Relaxed crystal structures

LiAl3 (I4/mmm), relaxed in r2SCAN:
{"group": "I4/mmm", "cell": {"a": 4.012, "c": 15.927}, "sites": [["Al", "4c", 0, 0.5, 0], ["Al", "4d", 0, 0.5, 0.25], ["Al", "4e", 0, 0, 0.3736], ["Li", "4e", 0, 0, 0.1234]]}

MgGa3 (I4/mmm), relaxed in r2SCAN:
{"group": "I4/mmm", "cell": {"a": 4.115, "c": 16.866}, "sites": [["Ga", "4c", 0, 0.5, 0], ["Ga", "4d", 0, 0.5, 0.25], ["Ga", "4e", 0, 0, 0.3768], ["Mg", "4e", 0, 0, 0.1242]]}

Mg3In (I4/mmm), relaxed in r2SCAN:
{"group": "I4/mmm", "cell": {"a": 4.501, "c": 17.556}, "sites": [["Mg", "4c", 0, 0.5, 0], ["Mg", "4d", 0, 0.5, 0.25], ["Mg", "4e", 0, 0, 0.3769], ["In", "4e", 0, 0, 0.1272]]}

Mg3Cd (I4/mmm), relaxed in r2SCAN:
{"group": "I4/mmm", "cell": {"a": 4.416, "c": 17.744}, "sites": [["Mg", "4c", 0, 0.5, 0], ["Mg", "4d", 0, 0.5, 0.25], ["Mg", "4e", 0, 0, 0.3761], ["Cd", "4e", 0, 0, 0.1264]]}

LiIn3 (I4/mmm), relaxed in r2SCAN:
{"group": "I4/mmm", "cell": {"a": 4.475, "c": 18.38}, "sites": [["In", "4c", 0, 0.5, 0], ["In", "4d", 0, 0.5, 0.25], ["In", "4e", 0, 0, 0.375], ["Li", "4e", 0, 0, 0.1227]]}

Mg2CdIn (I4/mmm), relaxed in r2SCAN:
{"group": "I4/mmm", "cell": {"a": 4.493, "c": 17.342}, "sites": [["Mg", "4c", 0, 0.5, 0], ["Mg", "4d", 0, 0.5, 0.25], ["Cd", "4e", 0, 0, 0.3763], ["In", "4e", 0, 0, 0.1261]]}

Mg3Ga (I4/mmm), relaxed in r2SCAN:
{"group": "I4/mmm", "cell": {"a": 4.356, "c": 16.941}, "sites": [["Mg", "4c", 0, 0.5, 0], ["Mg", "4d", 0, 0.5, 0.25], ["Mg", "4e", 0, 0, 0.3766], ["Ga", "4e", 0, 0, 0.1277]]}
